Relaxed structures from a DFT study of interstitial Sc in Al3Sc (Pm-3m)

They can include metastable forms and reference structures, such as a clean host or a free molecule. Learned potentials proposed many of the starting structures, and made any amorphous part.

A periodic cell (Al96Sc33), relaxed in r2SCAN:
129
Lattice="8.1733 8.1733 8.1733 8.1733 -8.1733 -8.1733 -8.1733 8.1733 -8.1733" pbc="T T T"
Al 1.972 0.065 -14.304
Al 2.052 2.034 -12.251
Al -2.045 4.022 -10.287
Al 2.053 0.009 -10.227
Al 4.076 2.034 -10.227
Al 0.008 2.054 -10.206
Al 2.031 4.078 -10.206
Al 6.129 4.096 -10.215
Al 6.129 -4.15 -10.147
Al 4.021 -2.043 -10.147
Al 6.128 0.065 -10.147
Al -2.045 6.131 -8.704
Al 6.129 -6.13 -8.165
Al 6.129 -2.043 -8.182
Al 6.129 2.045 -8.165
Al 2.032 2.054 -8.182
Sc 4.113 4.075 -8.186
Sc 8.144 4.075 -8.186
Al 2.112 6.131 -8.238
Al 6.129 6.131 -8.154
Sc 8.184 -4.098 -8.146
Sc 4.073 0.013 -8.146
Sc 8.184 0.013 -8.146
Sc -4.036 4.139 -8.122
Sc -0.053 4.139 -8.122
Sc -4.036 8.122 -8.122
Sc -0.053 8.123 -8.122
Al 8.163 -6.128 -6.13
Al 6.129 -4.066 -6.13
Al 10.214 -4.077 -6.13
Al 4.105 -2.043 -6.13
Al 8.152 -2.043 -6.13
Al 2.043 -0.008 -6.13
Al 6.128 -0.019 -6.13
Al 10.214 -0.008 -6.13
Al 0.063 1.974 -6.13
Al 4.094 2.043 -6.13
Al 8.163 2.043 -6.13
Al -2.045 3.558 -6.13
Al 2.112 4.023 -6.13
Al 10.145 4.023 -6.13
Al 6.129 4.107 -6.13
Al -4.618 6.131 -6.13
Sc -2.045 6.131 -6.131
Al 0.528 6.131 -6.13
Al 4.076 6.131 -6.13
Al 8.181 6.131 -6.13
Al 2.112 8.239 -6.13
Al 6.129 8.154 -6.13
Al -2.045 8.704 -6.13
Sc 8.184 -4.098 -4.114
Sc 12.246 -4.058 -4.074
Al 6.129 -2.043 -4.078
Al 10.216 -2.042 -4.095
Sc 4.073 0.013 -4.114
Sc 8.184 0.013 -4.115
Sc 12.246 -0.027 -4.075
Al 6.129 2.045 -4.096
Al 2.031 2.054 -4.078
Al 10.226 2.054 -4.078
Sc -4.036 4.139 -4.139
Sc -0.053 4.139 -4.139
Sc 4.113 4.075 -4.075
Sc 8.145 4.075 -4.075
Al 6.129 6.13 -4.107
Sc -4.037 8.122 -4.138
Sc -0.053 8.122 -4.139
Sc 4.113 8.186 -4.075
Sc 8.145 8.186 -4.074
Al 2.031 10.207 -4.078
Al 6.129 10.216 -4.096
Al 2.112 6.131 -4.022
Al 10.145 6.13 -4.022
Al -2.045 10.287 -4.022
Al -2.045 6.131 -3.558
Al 4.021 -2.043 -2.114
Al 8.237 -2.042 -2.114
Al 6.128 0.065 -2.114
Al 0.008 2.054 -2.054
Al 12.25 2.054 -2.054
Al 2.031 4.079 -2.054
Al 10.226 4.078 -2.054
Al 2.031 8.183 -2.054
Al 0.007 10.207 -2.054
Al 12.267 -2.043 -2.045
Al 2.052 0.01 -2.033
Al 10.205 0.01 -2.033
Al 14.302 -0.008 -2.042
Al 4.076 2.034 -2.033
Al 8.181 2.034 -2.033
Al 6.129 4.096 -2.045
Al 0.063 6.131 -1.974
Al 4.094 6.131 -2.042
Al 8.163 6.13 -2.042
Al 6.129 8.165 -2.045
Al 4.076 10.227 -2.033
Al 2.052 12.251 -2.033
Al 6.128 2.114 -0.065
Al 6.129 10.147 -0.065
Al 1.972 14.304 -0.065
Sc 12.287 0.013 -0.013
Sc 16.318 0.013 -0.013
Al 2.052 2.034 -0.009
Al 10.205 2.034 -0.009
Sc 4.073 4.115 -0.013
Sc 8.184 4.115 -0.013
Sc 12.247 4.075 0.028
Al 2.043 6.131 0.008
Al 6.129 6.13 0.02
Al 10.214 6.13 0.009
Sc 4.073 8.146 -0.013
Sc 8.184 8.146 -0.013
Al 2.052 10.227 -0.009
Al 12.268 2.045 2.043
Al 4.021 2.114 2.043
Al 8.236 2.114 2.043
Al 6.128 4.079 2.043
Al 10.216 4.096 2.043
Al 4.105 6.131 2.043
Al 8.152 6.13 2.043
Al 6.129 8.182 2.043
Al 4.021 10.147 2.043
Sc 8.184 4.114 4.099
Sc 12.246 4.075 4.059
Al 6.129 6.13 4.066
Al 10.214 6.13 4.078
Sc 8.184 8.146 4.098
Al 6.128 10.147 4.151
Al 8.163 6.13 6.128

A periodic cell (Al96Sc33), relaxed in r2SCAN:
129
Lattice="8.1733 8.1733 8.1733 8.1733 -8.1733 -8.1733 -8.1733 8.1733 -8.1733" pbc="T T T"
Al 2.031 0.005 -14.304
Al -2.044 2.046 -12.251
Al 2.037 2.049 -12.281
Al 2.04 -2.034 -12.242
Sc 4.086 0.067 -12.205
Al 4.087 -2.072 -10.27
Al 0.067 2.043 -10.257
Al 6.138 -4.059 -10.204
Al 2.041 -0.008 -10.217
Al 4.087 2.053 -10.203
Al -2.036 4.114 -10.231
Al 2.059 4.091 -10.222
Al 6.115 4.09 -10.222
Al -4.086 6.101 -10.165
Al -1.924 2.043 -8.464
Al 6.13 -6.127 -8.183
Sc 4.087 -4.079 -8.167
Sc 8.172 -4.088 -8.169
Al 2.049 -2.048 -8.18
Al 6.125 -2.049 -8.179
Sc 0.031 -0.019 -8.188
Sc 4.087 -0.018 -8.186
Sc 8.14 -0.02 -8.189
Al 2.064 2.039 -8.17
Al 6.11 2.039 -8.168
Sc 0.06 4.098 -8.196
Sc 4.087 4.092 -8.18
Sc 8.113 4.098 -8.196
Al -6.133 6.139 -8.192
Al -2.039 6.141 -8.192
Al 2.06 6.135 -8.183
Al 6.114 6.134 -8.182
Sc 4.087 8.173 -8.163
Al 8.172 -6.129 -6.13
Al 6.121 -4.107 -6.13
Al 10.209 -4.078 -6.13
Al 8.11 -2.084 -6.13
Al 4.087 -2.045 -6.13
Al 10.112 -0.295 -6.131
Al 2.061 0.002 -6.13
Al 6.113 0.003 -6.13
Al 0.011 2.046 -6.13
Al 4.086 2.041 -6.13
Al 8.175 2.046 -6.13
Al 2.067 4.078 -6.131
Al 6.107 4.077 -6.13
Al 10.087 4.344 -6.13
Al -1.914 4.356 -6.13
Al 4.087 6.129 -6.13
Sc -4.089 6.167 -6.131
Al 0.065 6.168 -6.131
Al 8.111 6.166 -6.13
Al -2.031 8.177 -6.131
Al 2.056 8.199 -6.131
Al 6.118 8.198 -6.13
Al -4.086 10.198 -6.131
Sc 4.087 -4.079 -4.094
Sc 8.172 -4.088 -4.092
Al 10.225 -2.06 -4.061
Al 2.049 -2.049 -4.081
Al 6.125 -2.048 -4.082
Sc 0.031 -0.019 -4.073
Sc 4.087 -0.018 -4.075
Sc 8.141 -0.019 -4.072
Al 2.064 2.039 -4.091
Al 6.11 2.039 -4.092
Sc 0.06 4.098 -4.065
Sc 4.087 4.092 -4.081
Sc 8.112 4.098 -4.065
Al -2.04 6.142 -4.069
Al 2.06 6.135 -4.078
Al 6.114 6.134 -4.079
Sc 0.019 8.183 -4.087
Sc 4.087 8.174 -4.098
Sc 8.156 8.181 -4.088
Al -2.036 10.222 -4.107
Al 2.045 10.219 -4.078
Sc -4.086 12.239 -4.092
Al -1.924 2.044 -3.799
Al 10.097 2.043 -3.813
Al 12.261 -2.022 -2.068
Al 4.087 2.053 -2.058
Al 2.051 8.145 -2.054
Al 6.123 8.143 -2.057
Al -0.064 10.216 -2.081
Al 4.086 10.206 -2.086
Al 2.037 12.284 -2.055
Al 8.173 -2.043 -2.042
Al 2.04 -0.009 -2.044
Al 6.133 -0.008 -2.044
Al 10.225 -0.028 -2.034
Al 14.297 -0.03 -2.031
Al 0.067 2.043 -2.005
Al 8.11 2.043 -2.007
Al 12.259 2.033 -2.003
Al 2.059 4.091 -2.038
Al 6.115 4.09 -2.039
Al 10.21 4.111 -2.033
Al 0 6.13 -2.046
Al 8.175 6.129 -2.046
Al 4.087 6.151 -2.02
Al -2.04 8.166 -2.044
Al 0.002 14.303 -2.042
Al 1.924 10.216 -0.276
Sc 4.087 0.067 -0.056
Sc 8.193 0.009 -0.001
Sc 16.329 0.008 0
Al 2.037 2.049 0.02
Al 6.137 2.049 0.019
Al 10.218 2.046 -0.01
Sc 4.087 4.066 0.004
Sc 8.176 4.084 0.003
Al 2.051 6.113 -0.027
Al 6.124 6.11 -0.03
Sc 4.089 8.267 0.102
Sc 4.089 12.096 0.056
Al 8.174 2.044 2.043
Al 12.261 2.044 2.043
Al 6.138 4.096 2.043
Al 10.227 4.066 2.043
Al 4.085 6.082 2.043
Al 8.239 6.087 2.043
Al 6.234 7.862 2.043
Al 2.904 10.195 2.042
Al 5.31 10.192 2.042
Sc 4.09 8.268 3.983
Sc 4.09 12.097 4.029
Sc 8.176 4.083 4.083
Al 6.124 6.11 4.115

A periodic cell (Al96Sc33), relaxed in r2SCAN:
129
Lattice="8.1733 8.1733 8.1733 8.1733 -8.1733 -8.1733 -8.1733 8.1733 -8.1733" pbc="T T T"
Al 2.021 0.053 -14.303
Al 2.027 2.063 -12.269
Sc 4.072 4.066 -12.254
Sc 4.07 0.081 -12.193
Al -2.051 2.058 -12.244
Al 0.061 2.055 -10.27
Al -2.039 4.171 -10.27
Al 6.134 -4.002 -10.164
Al 4.077 -2.04 -10.24
Al 2.014 0.005 -10.196
Al 4.092 2.064 -10.203
Al 2.04 4.106 -10.213
Al 6.122 4.079 -10.211
Al -4.097 6.133 -10.194
Al -2.032 2.073 -8.646
Al 6.122 -6.115 -8.189
Sc 4.074 -4.061 -8.158
Sc 8.174 -4.061 -8.157
Al 2.026 -2.026 -8.18
Al 6.127 -2.028 -8.157
Sc 4.1 -0.006 -8.186
Sc 8.149 -0.001 -8.182
Al 2.096 2.052 -8.227
Al 6.121 2.051 -8.162
Sc -0.004 4.066 -8.159
Sc 4.101 4.107 -8.181
Sc 8.13 4.102 -8.187
Al 2.038 6.136 -8.182
Al 6.12 6.14 -8.169
Al -2.056 6.184 -8.193
Sc 4.073 8.176 -8.155
Sc 8.16 8.181 -8.16
Al 8.154 -6.116 -6.13
Al 6.122 -4.083 -6.13
Al 10.199 -4.09 -6.13
Al 4.087 -2.035 -6.13
Al 8.161 -2.035 -6.13
Al 10.154 -0.056 -6.13
Al 2.092 -0.04 -6.13
Al 6.122 0.021 -6.13
Al 0.446 2.073 -6.13
Al 4.069 2.055 -6.13
Al 8.182 2.055 -6.13
Al 6.12 4.083 -6.13
Al 2.098 4.158 -6.13
Al 10.143 4.164 -6.13
Al -2.024 4.456 -6.13
Al 4.095 6.145 -6.13
Al 8.164 6.148 -6.13
Sc -4.161 6.2 -6.13
Al 0.037 6.181 -6.13
Al -2.045 8.176 -6.13
Al 2.043 8.194 -6.13
Al 6.12 8.201 -6.13
Al -4.079 10.206 -6.13
Sc 4.074 -4.061 -4.102
Sc 8.174 -4.061 -4.103
Al 2.027 -2.026 -4.08
Al 6.127 -2.028 -4.104
Al 10.222 -2.025 -4.079
Sc 4.1 -0.006 -4.074
Sc 8.149 -0.001 -4.078
Al 6.121 2.051 -4.098
Sc -0.004 4.066 -4.101
Sc 4.101 4.108 -4.079
Sc 8.13 4.102 -4.073
Al 2.037 6.136 -4.078
Al 6.12 6.14 -4.091
Al 10.205 6.133 -4.053
Al -2.056 6.184 -4.068
Sc 0.02 8.201 -4.075
Sc 4.073 8.176 -4.105
Sc 8.159 8.181 -4.1
Al -2.036 10.227 -4.097
Al 2.039 10.226 -4.098
Sc 0.006 12.246 -4.079
Al 10.145 2.048 -4.022
Al 2.096 2.052 -4.033
Al -2.032 2.073 -3.614
Al 12.248 -2.024 -2.052
Al 2.014 0.005 -2.064
Al 10.226 0.002 -2.056
Al 4.092 2.064 -2.057
Al 0 6.138 -2.053
Al 6.121 8.126 -2.094
Al 4.024 10.217 -2.102
Al 8.173 -2.035 -2.034
Al 6.136 0.013 -2.047
Al 14.294 -0.047 -1.992
Al 12.197 2.044 -1.984
Al 0.061 2.055 -1.99
Al 8.156 2.05 -2.039
Al 2.039 4.107 -2.047
Al 6.122 4.08 -2.049
Al 10.206 4.1 -2.042
Al 4.075 6.149 -2.035
Al 8.176 6.148 -2.034
Al -2.037 8.186 -2.04
Al 2.053 8.175 -2.031
Al -0.018 10.224 -2.047
Al 2.032 12.273 -2.045
Sc 4.07 0.081 -0.067
Al 6.122 6.068 -0.087
Al 1.971 10.222 -0.064
Sc 8.193 0.027 -0.012
Al 2.027 2.063 0.009
Al 6.137 2.054 0.01
Al 10.213 2.053 0.012
Sc 4.072 4.066 -0.006
Sc 8.179 4.073 -0.008
Al 2.049 6.148 -0.007
Sc 4.105 12.182 -0.019
Al 2.032 14.306 -0.033
Sc 4.135 8.228 0.062
Sc 8.118 8.22 0.05
Al 8.156 2.047 2.043
Al 12.266 2.053 2.043
Al 6.129 4.114 2.043
Al 10.22 4.078 2.043
Al 3.993 6.065 2.043
Al 8.259 6.07 2.043
Al 6.126 7.592 2.043
Al 6.092 10.072 2.043
Al 3.579 10.252 2.043
Sc 4.135 8.228 4.025
Sc 8.118 8.22 4.036
Sc 4.105 12.182 4.106
Al 6.122 6.068 4.173
Al 8.176 6.148 6.12
